Relaxed structures: R-3m PdCoO2(01-12) on P-4m2 InGaAs2(100) [zincblende (110)]

3 cells of PdCoO2(01-12) on 2 of InGaAs2(100), with [01-1-1] along [001]; the film is strained by −2.3% and −3.3% in the plane and +2.7% along its normal. The learned potential PET-MAD placed the film on the substrate, for up to three pairs of terminations. DFT then relaxed up to 6 Å on each side of the interface, with the rest of the substrate held and the rest of the film rigid, and the same atoms of each slab alone.

The strained slab of R-3m PdCoO2(01-12) alone (15 Co, 30 O and 15 Pd atoms), relaxed in r2SCAN+rVV10:
60
Lattice="0 5.929 0 -8.2574 0 0 0 0 24" pbc="T T F"
O -6.88 1.695 6.577
O -4.128 1.695 6.578
O -1.375 1.695 6.577
Co -5.504 2.709 7.196
Co -2.752 2.709 7.196
Co 0.001 2.709 7.196
Pd -6.881 5.779 7.215
Pd -4.128 5.779 7.215
Pd -1.376 5.779 7.215
O -6.881 3.875 7.763
O -4.128 3.875 7.763
O -1.376 3.875 7.763
O -5.504 2.248 8.993
O -2.752 2.248 8.993
O 0.001 2.248 8.993
Pd -5.504 0.384 9.594
Pd -2.752 0.384 9.594
Pd 0.001 0.384 9.594
Co -6.881 3.35 9.578
Co -4.128 3.35 9.578
Co -1.376 3.35 9.578
O -5.504 4.449 10.189
O -2.752 4.449 10.189
O 0 4.449 10.189
O -6.881 2.8 11.4
O -4.128 2.8 11.4
O -1.376 2.8 11.4
Pd -6.881 0.934 12.002
Pd -4.128 0.934 12.002
Pd -1.376 0.934 12.002
Co -5.505 3.9 12.001
Co -2.752 3.9 12.001
Co 0 3.9 12.001
O -6.88 4.999 12.602
O -4.128 4.999 12.602
O -1.375 4.999 12.602
O -5.504 3.353 13.808
O -2.752 3.353 13.808
O 0.001 3.353 13.808
Pd -8.256 1.486 14.4
Pd -5.504 1.486 14.4
Pd -2.751 1.486 14.4
Co -6.881 4.448 14.422
Co -4.129 4.448 14.422
Co -1.376 4.448 14.422
O -5.504 5.545 15.011
O -2.752 5.545 15.011
O 0.001 5.545 15.011
O -6.88 3.924 16.253
O -4.128 3.924 16.253
O -1.375 3.924 16.253
Pd -6.879 2.01 16.772
Pd -4.126 2.01 16.772
Pd -1.374 2.01 16.772
Co -8.256 5.099 16.807
Co -5.504 5.099 16.807
Co -2.752 5.099 16.807
O -6.88 0.171 17.44
O -4.128 0.171 17.44
O -1.375 0.171 17.44

The interface (24 As, 15 Co, 12 Ga, 12 In, 30 O and 15 Pd atoms), relaxed in r2SCAN+rVV10:
108
Lattice="0 5.929 0 -8.2574 0 0 0 0 50.4" pbc="T T F"
As -6.199 4.101 7.562
As -2.07 4.101 7.562
In -4.135 5.509 8.201
In -0.006 5.509 8.201
As -4.128 1.605 9.809
As 0 1.605 9.809
Ga -6.192 2.978 9.762
Ga -2.063 2.978 9.762
As -6.192 4.307 11.878
As -2.064 4.307 11.878
In -8.256 5.923 11.901
In -4.128 5.923 11.901
As -4.129 1.602 13.95
As 0 1.602 13.95
Ga -6.193 2.965 13.95
Ga -2.064 2.965 13.95
In -4.129 0 16.015
In 0 0 16.015
As -6.193 4.327 16.015
As -2.064 4.327 16.015
As -4.129 1.602 18.079
As 0 1.602 18.079
Ga -6.193 2.965 18.079
Ga -2.064 2.965 18.079
In -4.129 0 20.143
In 0 0 20.143
As -6.193 4.327 20.143
As -2.064 4.327 20.143
As -4.129 1.602 22.208
As 0 1.602 22.208
Ga -6.193 2.965 22.208
Ga -2.064 2.965 22.208
In -4.129 0 24.272
In 0 0 24.272
As -6.193 4.327 24.272
As -2.064 4.327 24.272
Ga -2.067 2.901 26.285
Ga -6.196 2.969 26.338
As -8.232 1.577 26.352
As -4.159 1.577 26.351
As -2.07 4.41 28.21
In -8.212 5.886 28.42
In -4.184 5.886 28.419
As -6.198 4.226 28.486
Ga -2.073 3.062 30.171
As -3.961 1.563 30.458
As -0.186 1.563 30.458
Ga -6.202 2.758 30.51
O -2.076 5.335 31.823
O -7.538 5.261 31.969
O -4.871 5.261 31.969
Co -3.482 0.448 32.475
Co -0.669 0.448 32.475
Co -6.205 0.339 32.645
Pd -2.076 3.514 32.615
Pd -7.578 3.433 32.663
Pd -4.832 3.434 32.663
O -2.076 1.552 33.145
O -7.573 1.508 33.236
O -4.836 1.508 33.236
O -6.205 5.786 34.434
O -3.438 5.782 34.394
O -0.715 5.782 34.394
Co -7.595 0.948 35.011
Co -4.815 0.948 35.011
Co -2.076 0.962 34.97
Pd -6.205 3.92 35.028
Pd -3.444 3.938 35.045
Pd -0.708 3.938 35.045
O -6.205 2.051 35.621
O -3.451 2.057 35.617
O -0.702 2.057 35.617
O -7.583 0.4 36.831
O -4.828 0.4 36.831
O -2.077 0.403 36.811
Co -6.205 1.502 37.427
Co -3.453 1.502 37.427
Co -0.7 1.502 37.427
Pd -7.581 4.466 37.427
Pd -4.829 4.466 37.427
Pd -2.076 4.466 37.427
O -7.581 2.602 38.028
O -4.828 2.602 38.028
O -2.076 2.602 38.028
O -6.205 0.955 39.233
O -3.452 0.955 39.233
O -0.7 0.955 39.233
Co -7.582 2.05 39.848
Co -4.829 2.05 39.848
Co -2.077 2.05 39.848
Pd -6.204 5.017 39.826
Pd -3.451 5.017 39.826
Pd -0.699 5.017 39.826
O -6.205 3.148 40.436
O -3.452 3.148 40.436
O -0.7 3.148 40.436
O -7.581 1.526 41.679
O -4.828 1.526 41.679
O -2.076 1.526 41.679
Co -6.205 2.702 42.233
Co -3.452 2.702 42.233
Co -0.7 2.702 42.233
Pd -7.579 5.541 42.198
Pd -4.827 5.541 42.198
Pd -2.074 5.541 42.198
O -7.581 3.702 42.865
O -4.829 3.702 42.865
O -2.076 3.702 42.865
